Relaxed structures from a DFT study of these cases:
- a (110) superlattice of rock-salt SrO and BaO; 3 and 1 cation planes in turn, stress-free
- rock-salt BaO; stress-free

They can include metastable forms, forms that only their symmetry keeps from distorting, and reference structures, such as a clean host or a free molecule. Many lattices were held, and may come from another functional. Learned potentials proposed many of the starting structures, and made any amorphous part.

A crystal, started in the rock salt structure (BaSr3O4), relaxed in PBEsol with the lattice free:
{"group": "Pmmm", "cell": {"a": 3.682, "b": 5.229, "c": 7.407}, "sites": [["Ba", "1d", 0.5, 0, 0.5], ["O", "1f", 0.5, 0.5, 0], ["O", "1h", 0.5, 0.5, 0.5], ["O", "2q", 0, 0, 0.2354], ["Sr", "1b", 0.5, 0, 0], ["Sr", "2r", 0, 0.5, 0.2435]]}

A crystal, started in the rock salt structure (BaSr3O4), relaxed in r2SCAN+rVV10 with the lattice free:
{"group": "Pmmm", "cell": {"a": 3.695, "b": 5.249, "c": 7.438}, "sites": [["Ba", "1d", 0.5, 0, 0.5], ["O", "1f", 0.5, 0.5, 0], ["O", "1h", 0.5, 0.5, 0.5], ["O", "2q", 0, 0, 0.2347], ["Sr", "1b", 0.5, 0, 0], ["Sr", "2r", 0, 0.5, 0.2434]]}

A crystal, started in the rock salt structure (BaSr3O4), relaxed in LDA with the lattice free:
{"group": "Pmmm", "cell": {"a": 3.642, "b": 5.174, "c": 7.331}, "sites": [["Ba", "1d", 0.5, 0, 0.5], ["O", "1f", 0.5, 0.5, 0], ["O", "1h", 0.5, 0.5, 0.5], ["O", "2q", 0, 0, 0.2348], ["Sr", "1b", 0.5, 0, 0], ["Sr", "2r", 0, 0.5, 0.2434]]}
